Relaxed structures from a DFT study of these cases:
- a 2-atom Cu cluster on Si0.5Ge0.5(100)-(2×1), with one H on each dimer atom
- a single Cu adatom on Si0.5Ge0.5(100)-(2×1), with one H on each dimer atom
- a 3-atom Cu cluster on Si0.5Ge0.5(100)-(2×1), with one H on each dimer atom
- a 4-atom Cu cluster on Si0.5Ge0.5(100)-(2×1), with one H on each dimer atom
- a 5-atom Cu cluster on Si0.5Ge0.5(100)-(2×1), with one H on each dimer atom
- a 6-atom Cu cluster on Si0.5Ge0.5(100)-(2×1), with one H on each dimer atom

They can include metastable forms and reference structures, such as a clean host or a free molecule. Learned potentials proposed many of the starting structures, and made any amorphous part.

A slab (Cu2Ge28H24Si28), relaxed in PBEsol with the first 32 atoms held:
82
Lattice="11.0667 0 0 0 11.0667 0 0 0 29.1" pbc="T T F"
H 3.598 0.842 2.015
H 9.121 0.841 2.006
H 4.704 1.916 2.021
H 10.257 1.954 2.036
H 0.807 3.582 2.037
H 6.372 3.599 2.017
H 1.93 4.685 2.029
H 7.483 4.721 2.046
H 9.133 6.326 2.044
H 3.584 6.371 2
H 4.724 7.488 2.036
H 10.237 7.505 2.044
H 0.831 9.102 2.049
H 6.342 9.119 2.042
H 1.928 10.234 2.017
H 7.467 10.225 2.018
Ge 2.767 0 2.959
Ge 8.3 0 2.959
Si 0 2.767 2.959
Ge 5.533 2.767 2.959
Ge 2.767 5.533 2.959
Si 8.3 5.533 2.959
Si 0 8.3 2.959
Si 5.533 8.3 2.959
Si 1.383 1.383 4.343
Ge 6.917 1.383 4.343
Si 4.15 4.15 4.343
Ge 9.683 4.15 4.343
Si 1.383 6.917 4.343
Si 6.917 6.917 4.343
Ge 4.15 9.683 4.343
Ge 9.683 9.683 4.343
Si 2.724 2.808 5.674
Si 0.05 5.514 5.703
Ge 5.541 5.521 5.717
Ge 2.745 8.282 5.743
Si 8.265 8.299 5.684
Si 5.546 11.055 5.709
Ge 0 0.045 5.765
Ge 8.331 2.741 5.795
Ge 4.111 1.38 6.994
Ge 9.66 6.892 6.997
Si 1.366 4.128 7.131
Si 6.938 4.168 7.079
Si 1.399 9.708 7.072
Ge 6.906 9.671 7.141
Si 9.717 1.397 7.235
Ge 4.167 6.913 7.198
Ge 5.534 2.772 8.38
Si 8.263 5.558 8.39
Ge 11.052 8.324 8.373
Si 2.78 11.049 8.383
Si 0.038 2.767 8.574
Ge 2.727 5.503 8.606
Si 5.541 8.307 8.591
Ge 8.342 11.041 8.63
Si 1.445 1.283 9.812
Ge 9.643 4.246 9.845
Si 4.104 9.717 9.842
Ge 6.853 1.437 9.942
Si 6.966 6.902 9.863
Ge 1.291 6.987 9.939
Si 9.779 9.605 9.924
Ge 4.199 4.069 9.953
Si 4.973 0.492 11.067
Si 6.082 5.034 11.067
Si 10.53 6.049 11.138
Ge 8.813 7.778 11.143
Ge 2.253 8.889 11.139
Si 0.501 10.599 11.068
Ge 3.221 2.18 11.158
Ge 7.811 3.316 11.175
Cu 5.848 7.206 11.949
Cu 5.151 9.38 11.959
H 5.749 5.571 12.529
H 10.868 5.64 12.546
H 0.16 11.022 12.472
H 5.303 11.013 12.527
H 2.821 2.5 12.618
H 8.19 2.997 12.641
H 8.372 8.127 12.59
H 2.684 8.581 12.601

A slab (Cu2Ge28H24Si28), relaxed in rev-vdW-DF2 with the first 32 atoms held:
82
Lattice="11.0667 0 0 0 11.0667 0 0 0 29.1" pbc="T T F"
H 3.598 0.842 2.015
H 9.121 0.841 2.006
H 4.704 1.916 2.021
H 10.257 1.954 2.036
H 0.807 3.582 2.037
H 6.372 3.599 2.017
H 1.93 4.685 2.029
H 7.483 4.721 2.046
H 9.133 6.326 2.044
H 3.584 6.371 2
H 4.724 7.488 2.036
H 10.237 7.505 2.044
H 0.831 9.102 2.049
H 6.342 9.119 2.042
H 1.928 10.234 2.017
H 7.467 10.225 2.018
Ge 2.767 0 2.959
Ge 8.3 0 2.959
Si 0 2.767 2.959
Ge 5.533 2.767 2.959
Ge 2.767 5.533 2.959
Si 8.3 5.533 2.959
Si 0 8.3 2.959
Si 5.533 8.3 2.959
Si 1.383 1.383 4.343
Ge 6.917 1.383 4.343
Si 4.15 4.15 4.343
Ge 9.683 4.15 4.343
Si 1.383 6.917 4.343
Si 6.917 6.917 4.343
Ge 4.15 9.683 4.343
Ge 9.683 9.683 4.343
Si 2.726 2.806 5.689
Si 0.051 5.517 5.721
Ge 5.544 5.522 5.739
Si 8.261 8.294 5.702
Si 5.544 11.053 5.731
Ge 0.005 0.044 5.789
Ge 8.329 2.745 5.822
Ge 2.744 8.283 5.765
Ge 4.109 1.377 7.035
Ge 9.657 6.891 7.038
Si 6.939 4.174 7.127
Si 1.403 9.708 7.118
Si 1.368 4.128 7.154
Ge 4.178 6.924 7.243
Ge 6.896 9.658 7.182
Si 9.717 1.397 7.27
Ge 5.535 2.773 8.441
Ge 11.053 8.325 8.434
Si 2.785 11.039 8.446
Si 8.255 5.567 8.455
Si 0.044 2.767 8.609
Ge 2.728 5.507 8.651
Si 5.541 8.308 8.682
Ge 8.342 11.032 8.677
Si 1.437 1.285 9.868
Ge 9.656 4.244 9.908
Ge 6.857 1.426 10.019
Ge 4.195 4.079 10.032
Si 6.962 6.892 9.973
Ge 1.301 6.988 10.02
Si 9.773 9.606 9.996
Si 4.106 9.729 9.951
Si 4.967 0.511 11.172
Si 6.088 5.016 11.175
Si 10.553 6.03 11.236
Ge 8.827 7.775 11.25
Ge 2.237 8.906 11.248
Si 0.471 10.629 11.154
Ge 3.19 2.198 11.253
Ge 7.84 3.293 11.275
Cu 5.797 7.186 12.113
Cu 5.197 9.4 12.123
H 0.116 0.009 12.545
H 5.297 0.002 12.638
H 5.755 5.516 12.642
H 10.898 5.601 12.634
H 2.767 2.521 12.712
H 8.235 2.967 12.743
H 8.43 8.147 12.706
H 2.623 8.587 12.724

A slab (Cu2Ge28H24Si28), relaxed in PBEsol with the first 32 atoms held:
82
Lattice="11.0667 0 0 0 11.0667 0 0 0 29.1" pbc="T T F"
H 3.598 0.842 2.015
H 9.121 0.841 2.006
H 4.704 1.916 2.021
H 10.257 1.954 2.036
H 0.807 3.582 2.037
H 6.372 3.599 2.017
H 1.93 4.685 2.029
H 7.483 4.721 2.046
H 9.133 6.326 2.044
H 3.584 6.371 2
H 4.724 7.488 2.036
H 10.237 7.505 2.044
H 0.831 9.102 2.049
H 6.342 9.119 2.042
H 1.928 10.234 2.017
H 7.467 10.225 2.018
Ge 2.767 0 2.959
Ge 8.3 0 2.959
Si 0 2.767 2.959
Ge 5.533 2.767 2.959
Ge 2.767 5.533 2.959
Si 8.3 5.533 2.959
Si 0 8.3 2.959
Si 5.533 8.3 2.959
Si 1.383 1.383 4.343
Ge 6.917 1.383 4.343
Si 4.15 4.15 4.343
Ge 9.683 4.15 4.343
Si 1.383 6.917 4.343
Si 6.917 6.917 4.343
Ge 4.15 9.683 4.343
Ge 9.683 9.683 4.343
Si 2.731 2.799 5.666
Si 0.05 5.51 5.7
Ge 5.529 5.538 5.728
Si 8.273 8.286 5.661
Si 5.543 11.055 5.697
Ge 11.06 0.054 5.777
Ge 8.328 2.749 5.809
Ge 2.747 8.283 5.751
Ge 4.132 1.393 6.99
Ge 9.673 6.908 6.987
Si 1.37 4.113 7.115
Si 6.928 4.178 7.083
Ge 6.9 9.639 7.092
Si 1.393 9.71 7.076
Ge 4.155 6.922 7.236
Si 9.709 1.395 7.27
Ge 5.554 2.773 8.401
Si 8.267 5.58 8.367
Ge 11.046 8.336 8.385
Si 2.797 11.054 8.36
Si 0.042 2.803 8.621
Ge 2.704 5.476 8.607
Si 5.556 8.337 8.608
Ge 8.275 11.014 8.636
Si 6.991 6.904 9.835
Si 4.131 9.791 9.819
Cu 10.268 0.947 9.904
Si 1.546 1.288 9.856
Ge 9.648 4.307 9.863
Ge 1.296 6.991 9.927
Ge 6.87 1.442 10.001
Ge 4.217 4.093 9.952
Si 9.801 9.617 9.97
Si 5.005 0.464 11.135
Ge 7.692 3.521 11.139
Si 5.957 5.242 11.132
Ge 2.358 8.839 11.106
Ge 3.298 2.204 11.206
Si 10.525 6.109 11.163
Ge 8.782 7.813 11.166
Si 0.596 10.542 11.156
Cu 8.895 1.583 11.639
H 5.327 0.021 12.537
H 5.586 5.68 12.523
H 2.79 8.468 12.55
H 2.848 2.535 12.648
H 8.277 2.893 12.582
H 10.855 5.689 12.569
H 8.336 8.173 12.602
H 0.317 10.904 12.589

A slab (Cu2Ge28H24Si28), relaxed in rev-vdW-DF2 with the first 32 atoms held:
82
Lattice="11.0667 0 0 0 11.0667 0 0 0 29.1" pbc="T T F"
H 3.598 0.842 2.015
H 9.121 0.841 2.006
H 4.704 1.916 2.021
H 10.257 1.954 2.036
H 0.807 3.582 2.037
H 6.372 3.599 2.017
H 1.93 4.685 2.029
H 7.483 4.721 2.046
H 9.133 6.326 2.044
H 3.584 6.371 2
H 4.724 7.488 2.036
H 10.237 7.505 2.044
H 0.831 9.102 2.049
H 6.342 9.119 2.042
H 1.928 10.234 2.017
H 7.467 10.225 2.018
Ge 2.767 0 2.959
Ge 8.3 0 2.959
Si 0 2.767 2.959
Ge 5.533 2.767 2.959
Ge 2.767 5.533 2.959
Si 8.3 5.533 2.959
Si 0 8.3 2.959
Si 5.533 8.3 2.959
Si 1.383 1.383 4.343
Ge 6.917 1.383 4.343
Si 4.15 4.15 4.343
Ge 9.683 4.15 4.343
Si 1.383 6.917 4.343
Si 6.917 6.917 4.343
Ge 4.15 9.683 4.343
Ge 9.683 9.683 4.343
Si 2.73 2.796 5.682
Si 0.051 5.511 5.722
Ge 5.535 5.532 5.746
Si 8.273 8.283 5.683
Si 5.544 11.056 5.723
Ge 11.065 0.053 5.801
Ge 8.327 2.75 5.829
Ge 2.744 8.283 5.771
Ge 4.125 1.391 7.035
Ge 9.673 6.907 7.035
Si 1.363 4.1 7.145
Si 6.929 4.175 7.126
Si 1.395 9.708 7.119
Ge 6.918 9.654 7.137
Si 9.708 1.401 7.3
Ge 4.162 6.921 7.27
Si 8.267 5.569 8.428
Si 2.789 11.045 8.423
Ge 5.557 2.768 8.464
Ge 11.047 8.345 8.457
Ge 2.702 5.459 8.643
Si 0.04 2.772 8.667
Si 5.572 8.339 8.652
Ge 8.317 11.026 8.706
Si 1.534 1.262 9.948
Ge 9.644 4.285 9.946
Si 6.991 6.905 9.9
Si 4.148 9.781 9.878
Ge 4.211 4.095 10.029
Ge 1.305 6.966 9.995
Ge 6.881 1.442 10.095
Si 9.828 9.632 10.08
Cu 10.232 1.031 10.239
Si 5.017 0.44 11.229
Si 5.935 5.271 11.221
Ge 2.421 8.781 11.201
Ge 3.29 2.196 11.302
Ge 7.675 3.519 11.262
Si 10.538 6.085 11.26
Ge 8.783 7.814 11.257
Si 0.649 10.489 11.278
Cu 8.851 1.561 12.018
H 5.537 5.748 12.59
H 2.896 8.379 12.629
H 5.342 11.039 12.621
H 2.825 2.528 12.746
H 10.883 5.66 12.659
H 8.319 8.171 12.696
H 0.392 10.839 12.714
H 8.184 2.99 12.766

A slab (Cu3Ge28H24Si28, net moment 1 μB), relaxed in r2SCAN+rVV10 with the first 32 atoms held:
83
Lattice="11.0667 0 0 0 11.0667 0 0 0 29.1" pbc="T T F"
H 3.598 0.842 2.015
H 9.121 0.841 2.006
H 4.704 1.916 2.021
H 10.257 1.954 2.036
H 0.807 3.582 2.037
H 6.372 3.599 2.017
H 1.93 4.685 2.029
H 7.483 4.721 2.046
H 9.133 6.326 2.044
H 3.584 6.371 2
H 4.724 7.488 2.036
H 10.237 7.505 2.044
H 0.831 9.102 2.049
H 6.342 9.119 2.042
H 1.928 10.234 2.017
H 7.467 10.225 2.018
Ge 2.767 0 2.959
Ge 8.3 0 2.959
Si 0 2.767 2.959
Ge 5.533 2.767 2.959
Ge 2.767 5.533 2.959
Si 8.3 5.533 2.959
Si 0 8.3 2.959
Si 5.533 8.3 2.959
Si 1.383 1.383 4.343
Ge 6.917 1.383 4.343
Si 4.15 4.15 4.343
Ge 9.683 4.15 4.343
Si 1.383 6.917 4.343
Si 6.917 6.917 4.343
Ge 4.15 9.683 4.343
Ge 9.683 9.683 4.343
Si 2.727 2.812 5.683
Si 0.049 5.519 5.713
Ge 5.544 5.514 5.725
Ge 2.749 8.281 5.744
Si 8.276 8.293 5.674
Si 5.54 11.061 5.698
Ge 11.056 0.045 5.764
Ge 8.328 2.742 5.793
Ge 4.117 1.388 7
Ge 9.663 6.895 7.018
Si 1.365 4.135 7.144
Si 6.932 4.148 7.094
Si 1.383 9.699 7.061
Ge 6.918 9.676 7.089
Si 9.689 1.383 7.233
Ge 4.183 6.922 7.205
Si 2.727 0.018 8.354
Ge 5.543 2.741 8.424
Si 8.275 5.535 8.399
Ge 11.059 8.325 8.406
Si 0.011 2.763 8.566
Ge 2.752 5.506 8.618
Si 5.589 8.341 8.564
Ge 8.301 11.019 8.649
Si 1.412 1.307 9.812
Si 4.078 9.747 9.761
Ge 9.628 4.211 9.862
Si 6.962 6.843 9.893
Si 9.744 9.603 9.947
Ge 6.826 1.366 10.028
Ge 4.196 4.059 9.971
Ge 1.295 6.952 9.966
Cu 6.4 9.043 10.707
Si 4.9 0.421 11.13
Si 6.08 4.998 11.112
Ge 2.211 8.94 11.086
Si 0.436 10.65 11.089
Ge 3.185 2.189 11.159
Ge 7.815 3.26 11.219
Si 10.55 5.985 11.162
Ge 8.835 7.752 11.181
Cu 5.695 7.158 12.007
Cu 4.491 9.213 12.104
H 0.12 11.063 12.487
H 2.747 2.537 12.593
H 5.725 5.54 12.562
H 10.9 5.575 12.554
H 8.491 8.075 12.648
H 2.884 8.738 12.581
H 4.973 10.963 12.59
H 8.245 2.967 12.667

A slab (Cu3Ge28H24Si28, net moment 1 μB), relaxed in r2SCAN+rVV10 with the first 32 atoms held:
83
Lattice="11.0667 0 0 0 11.0667 0 0 0 29.1" pbc="T T F"
H 3.598 0.842 2.015
H 9.121 0.841 2.006
H 4.704 1.916 2.021
H 10.257 1.954 2.036
H 0.807 3.582 2.037
H 6.372 3.599 2.017
H 1.93 4.685 2.029
H 7.483 4.721 2.046
H 9.133 6.326 2.044
H 3.584 6.371 2
H 4.724 7.488 2.036
H 10.237 7.505 2.044
H 0.831 9.102 2.049
H 6.342 9.119 2.042
H 1.928 10.234 2.017
H 7.467 10.225 2.018
Ge 2.767 0 2.959
Ge 8.3 0 2.959
Si 0 2.767 2.959
Ge 5.533 2.767 2.959
Ge 2.767 5.533 2.959
Si 8.3 5.533 2.959
Si 0 8.3 2.959
Si 5.533 8.3 2.959
Si 1.383 1.383 4.343
Ge 6.917 1.383 4.343
Si 4.15 4.15 4.343
Ge 9.683 4.15 4.343
Si 1.383 6.917 4.343
Si 6.917 6.917 4.343
Ge 4.15 9.683 4.343
Ge 9.683 9.683 4.343
Si 2.729 2.806 5.683
Si 0.05 5.517 5.712
Ge 5.54 5.526 5.724
Ge 2.75 8.28 5.746
Si 8.268 8.293 5.673
Si 5.538 11.058 5.701
Ge 11.064 0.043 5.764
Ge 8.33 2.743 5.792
Ge 4.109 1.376 7.006
Ge 9.653 6.892 7.006
Si 1.375 4.135 7.14
Si 6.931 4.158 7.081
Si 1.391 9.698 7.069
Ge 6.909 9.669 7.097
Si 9.702 1.386 7.226
Ge 4.185 6.936 7.219
Ge 5.536 2.759 8.396
Si 8.278 5.53 8.396
Ge 11.038 8.326 8.387
Si 2.741 11.064 8.386
Si 0.03 2.761 8.562
Ge 2.756 5.508 8.62
Si 5.584 8.351 8.601
Ge 8.303 11.027 8.617
Si 1.424 1.305 9.822
Ge 9.64 4.204 9.85
Si 6.964 6.839 9.894
Ge 1.263 6.947 9.936
Si 9.721 9.605 9.925
Si 4.067 9.741 9.859
Ge 6.818 1.371 9.96
Ge 4.197 4.053 9.973
Cu 6.228 9.013 10.804
Si 6.117 4.945 11.093
Ge 2.109 8.931 11.084
Si 0.387 10.671 11.085
Si 4.971 0.425 11.161
Ge 3.215 2.168 11.164
Ge 7.839 3.215 11.179
Si 10.538 5.984 11.156
Ge 8.825 7.753 11.171
Cu 5.862 7.038 12.079
Cu 4.272 8.76 12.11
H 0.058 0.01 12.482
H 10.908 5.579 12.545
H 5.228 0.118 12.607
H 2.775 2.535 12.593
H 8.255 2.903 12.627
H 5.822 5.427 12.585
H 8.467 8.086 12.635
H 2.673 8.633 12.626

A slab (Cu3Ge28H24Si28, net moment 1 μB), relaxed in r2SCAN+rVV10 with the first 32 atoms held:
83
Lattice="11.0667 0 0 0 11.0667 0 0 0 29.1" pbc="T T F"
H 3.598 0.842 2.015
H 9.121 0.841 2.006
H 4.704 1.916 2.021
H 10.257 1.954 2.036
H 0.807 3.582 2.037
H 6.372 3.599 2.017
H 1.93 4.685 2.029
H 7.483 4.721 2.046
H 9.133 6.326 2.044
H 3.584 6.371 2
H 4.724 7.488 2.036
H 10.237 7.505 2.044
H 0.831 9.102 2.049
H 6.342 9.119 2.042
H 1.928 10.234 2.017
H 7.467 10.225 2.018
Ge 2.767 0 2.959
Ge 8.3 0 2.959
Si 0 2.767 2.959
Ge 5.533 2.767 2.959
Ge 2.767 5.533 2.959
Si 8.3 5.533 2.959
Si 0 8.3 2.959
Si 5.533 8.3 2.959
Si 1.383 1.383 4.343
Ge 6.917 1.383 4.343
Si 4.15 4.15 4.343
Ge 9.683 4.15 4.343
Si 1.383 6.917 4.343
Si 6.917 6.917 4.343
Ge 4.15 9.683 4.343
Ge 9.683 9.683 4.343
Si 2.724 2.814 5.678
Si 0.047 5.517 5.709
Ge 5.544 5.511 5.721
Ge 2.75 8.279 5.741
Si 8.274 8.299 5.672
Si 5.543 11.059 5.696
Ge 11.055 0.044 5.764
Ge 8.329 2.741 5.794
Ge 4.117 1.387 6.991
Ge 9.661 6.898 7.01
Si 1.362 4.135 7.141
Si 6.93 4.148 7.096
Si 1.387 9.698 7.06
Ge 6.917 9.678 7.098
Si 9.69 1.382 7.241
Ge 4.174 6.909 7.202
Si 2.734 0.017 8.35
Ge 5.54 2.737 8.417
Si 8.268 5.547 8.394
Ge 11.061 8.32 8.395
Si 0.011 2.766 8.563
Ge 2.744 5.498 8.614
Si 5.58 8.335 8.552
Ge 8.299 11.016 8.659
Si 1.415 1.305 9.812
Si 4.068 9.742 9.767
Ge 9.619 4.217 9.858
Si 6.963 6.848 9.902
Si 9.752 9.592 9.935
Ge 6.813 1.37 10.03
Ge 4.194 4.052 9.961
Ge 1.288 6.947 9.961
Cu 6.334 9.027 10.688
Si 4.894 0.416 11.136
Si 6.065 5 11.102
Ge 2.192 8.936 11.076
Si 0.433 10.647 11.079
Ge 3.191 2.186 11.162
Ge 7.799 3.272 11.212
Si 10.547 5.986 11.163
Ge 8.845 7.752 11.179
Cu 5.67 7.156 12.014
Cu 4.465 9.215 12.122
H 0.109 11.06 12.476
H 2.756 2.539 12.596
H 5.693 5.533 12.551
H 10.901 5.572 12.553
H 8.501 8.095 12.639
H 2.856 8.743 12.576
H 4.954 10.951 12.597
H 8.227 2.981 12.66

A slab (Cu3Ge28H24Si28, net moment 1 μB), relaxed in r2SCAN+rVV10 with the first 32 atoms held:
83
Lattice="11.0667 0 0 0 11.0667 0 0 0 29.1" pbc="T T F"
H 3.598 0.842 2.015
H 9.121 0.841 2.006
H 4.704 1.916 2.021
H 10.257 1.954 2.036
H 0.807 3.582 2.037
H 6.372 3.599 2.017
H 1.93 4.685 2.029
H 7.483 4.721 2.046
H 9.133 6.326 2.044
H 3.584 6.371 2
H 4.724 7.488 2.036
H 10.237 7.505 2.044
H 0.831 9.102 2.049
H 6.342 9.119 2.042
H 1.928 10.234 2.017
H 7.467 10.225 2.018
Ge 2.767 0 2.959
Ge 8.3 0 2.959
Si 0 2.767 2.959
Ge 5.533 2.767 2.959
Ge 2.767 5.533 2.959
Si 8.3 5.533 2.959
Si 0 8.3 2.959
Si 5.533 8.3 2.959
Si 1.383 1.383 4.343
Ge 6.917 1.383 4.343
Si 4.15 4.15 4.343
Ge 9.683 4.15 4.343
Si 1.383 6.917 4.343
Si 6.917 6.917 4.343
Ge 4.15 9.683 4.343
Ge 9.683 9.683 4.343
Si 2.724 2.814 5.675
Si 0.051 5.519 5.706
Ge 5.545 5.511 5.712
Ge 2.742 8.284 5.725
Si 8.274 8.299 5.688
Si 5.546 11.053 5.712
Ge 11.055 0.046 5.766
Ge 8.329 2.743 5.794
Ge 4.121 1.396 6.992
Ge 9.679 6.907 7.016
Si 1.377 4.15 7.135
Si 6.936 4.159 7.092
Si 1.392 9.702 7.058
Ge 6.913 9.666 7.148
Si 9.708 1.403 7.242
Ge 4.158 6.907 7.161
Si 2.742 0.013 8.348
Ge 5.539 2.763 8.408
Si 8.288 5.551 8.388
Ge 0.026 8.32 8.413
Si 0.035 2.794 8.561
Ge 2.765 5.518 8.629
Si 5.523 8.267 8.561
Ge 8.322 11.052 8.643
Si 1.447 1.335 9.8
Si 4.094 9.757 9.766
Ge 9.645 4.242 9.868
Si 7.015 6.885 9.884
Si 9.814 9.659 9.917
Ge 6.843 1.423 9.997
Ge 4.239 4.104 9.981
Ge 1.354 6.99 10.013
Cu 4.845 7.394 10.714
Si 4.925 0.47 11.08
Ge 3.226 2.216 11.145
Ge 8.927 7.785 11.103
Ge 2.226 9.005 11.137
Si 0.462 10.718 11.095
Ge 7.791 3.334 11.186
Si 6.059 5.105 11.167
Si 10.597 6.006 11.191
Cu 6.691 8.14 12.025
Cu 4.63 9.33 12.084
H 0.082 0.087 12.472
H 5.11 10.959 12.538
H 2.793 2.511 12.591
H 8.214 3.003 12.631
H 5.794 5.372 12.613
H 10.898 5.595 12.593
H 8.294 8.194 12.58
H 2.894 8.876 12.606

A slab (Cu3Ge28H24Si28, net moment 1 μB), relaxed in r2SCAN+rVV10 with the first 32 atoms held:
83
Lattice="11.0667 0 0 0 11.0667 0 0 0 29.1" pbc="T T F"
H 3.598 0.842 2.015
H 9.121 0.841 2.006
H 4.704 1.916 2.021
H 10.257 1.954 2.036
H 0.807 3.582 2.037
H 6.372 3.599 2.017
H 1.93 4.685 2.029
H 7.483 4.721 2.046
H 9.133 6.326 2.044
H 3.584 6.371 2
H 4.724 7.488 2.036
H 10.237 7.505 2.044
H 0.831 9.102 2.049
H 6.342 9.119 2.042
H 1.928 10.234 2.017
H 7.467 10.225 2.018
Ge 2.767 0 2.959
Ge 8.3 0 2.959
Si 0 2.767 2.959
Ge 5.533 2.767 2.959
Ge 2.767 5.533 2.959
Si 8.3 5.533 2.959
Si 0 8.3 2.959
Si 5.533 8.3 2.959
Si 1.383 1.383 4.343
Ge 6.917 1.383 4.343
Si 4.15 4.15 4.343
Ge 9.683 4.15 4.343
Si 1.383 6.917 4.343
Si 6.917 6.917 4.343
Ge 4.15 9.683 4.343
Ge 9.683 9.683 4.343
Si 2.729 2.8 5.665
Si 0.047 5.516 5.691
Ge 5.538 5.521 5.716
Ge 2.746 8.285 5.744
Si 8.256 8.306 5.693
Si 5.545 11.051 5.729
Ge 0.012 0.039 5.76
Ge 8.328 2.746 5.792
Ge 4.109 1.389 7.011
Ge 9.67 6.902 6.991
Si 1.363 4.125 7.078
Si 6.915 4.151 7.083
Si 1.408 9.711 7.086
Si 9.734 1.404 7.209
Ge 4.158 6.905 7.197
Ge 6.908 9.667 7.182
Si 8.246 5.575 8.348
Si 2.767 0.008 8.407
Ge 5.506 2.782 8.423
Ge 11.04 8.337 8.379
Si 0.061 2.778 8.525
Ge 8.383 0.007 8.611
Ge 2.715 5.467 8.581
Si 5.518 8.272 8.616
Si 4.096 9.73 9.828
Ge 6.888 1.43 9.919
Ge 9.554 4.302 9.887
Si 6.959 6.846 9.856
Si 9.785 9.64 9.932
Si 1.502 1.298 9.977
Ge 1.258 7.048 10.004
Ge 4.215 4.046 10.124
Cu 0.418 3.254 10.792
Cu 2.088 5.021 10.936
Si 5.221 0.243 11.124
Ge 8.724 7.861 11.122
Si 0.514 10.589 11.142
Ge 3.51 1.923 11.226
Ge 7.764 3.316 11.211
Si 6.086 5.085 11.181
Si 10.445 6.125 11.211
Ge 2.286 8.906 11.182
Cu 2.001 3.284 12.473
H 8.251 8.273 12.527
H 5.627 10.832 12.477
H 0.144 10.97 12.539
H 8.22 2.96 12.634
H 5.783 5.525 12.575
H 10.647 5.807 12.649
H 2.704 8.541 12.615
H 3.131 2.157 12.86

A slab (Cu3Ge28H24Si28, net moment 1 μB), relaxed in r2SCAN+rVV10 with the first 32 atoms held:
83
Lattice="11.0667 0 0 0 11.0667 0 0 0 29.1" pbc="T T F"
H 3.598 0.842 2.015
H 9.121 0.841 2.006
H 4.704 1.916 2.021
H 10.257 1.954 2.036
H 0.807 3.582 2.037
H 6.372 3.599 2.017
H 1.93 4.685 2.029
H 7.483 4.721 2.046
H 9.133 6.326 2.044
H 3.584 6.371 2
H 4.724 7.488 2.036
H 10.237 7.505 2.044
H 0.831 9.102 2.049
H 6.342 9.119 2.042
H 1.928 10.234 2.017
H 7.467 10.225 2.018
Ge 2.767 0 2.959
Ge 8.3 0 2.959
Si 0 2.767 2.959
Ge 5.533 2.767 2.959
Ge 2.767 5.533 2.959
Si 8.3 5.533 2.959
Si 0 8.3 2.959
Si 5.533 8.3 2.959
Si 1.383 1.383 4.343
Ge 6.917 1.383 4.343
Si 4.15 4.15 4.343
Ge 9.683 4.15 4.343
Si 1.383 6.917 4.343
Si 6.917 6.917 4.343
Ge 4.15 9.683 4.343
Ge 9.683 9.683 4.343
Si 2.724 2.809 5.67
Si 0.044 5.522 5.696
Ge 5.533 5.524 5.714
Ge 2.753 8.271 5.745
Si 8.258 8.304 5.692
Si 5.551 11.047 5.72
Ge 0.007 0.042 5.752
Ge 8.335 2.74 5.792
Ge 4.105 1.379 6.993
Ge 9.657 6.896 7
Si 1.354 4.127 7.109
Si 6.913 4.152 7.068
Si 1.391 9.694 7.061
Si 9.755 1.413 7.216
Ge 4.152 6.884 7.222
Ge 6.916 9.673 7.179
Ge 5.524 2.753 8.387
Si 8.24 5.548 8.359
Ge 11.042 8.332 8.377
Si 2.781 11.027 8.37
Ge 8.392 0.013 8.612
Si 0.066 2.783 8.594
Ge 2.691 5.446 8.647
Si 5.529 8.28 8.617
Si 6.963 6.846 9.848
Si 4.097 9.724 9.828
Si 1.567 1.245 9.929
Ge 6.892 1.437 9.909
Ge 9.595 4.255 9.899
Ge 1.29 6.999 9.943
Si 9.796 9.645 9.925
Ge 4.242 4.027 10.028
Cu 1.812 3.655 10.477
Cu 10.889 2.341 10.979
Si 5.18 0.303 11.088
Si 10.465 6.154 11.116
Ge 8.733 7.868 11.124
Si 0.517 10.584 11.146
Ge 7.726 3.341 11.204
Si 6.032 5.118 11.164
Ge 2.29 8.855 11.16
Ge 3.46 1.977 11.307
Cu 0.263 4.297 12.171
H 5.676 5.554 12.546
H 5.581 10.909 12.451
H 8.134 2.986 12.646
H 10.76 5.811 12.647
H 8.298 8.238 12.55
H 2.726 8.473 12.586
H 0.194 10.924 12.564
H 3.072 2.225 12.771
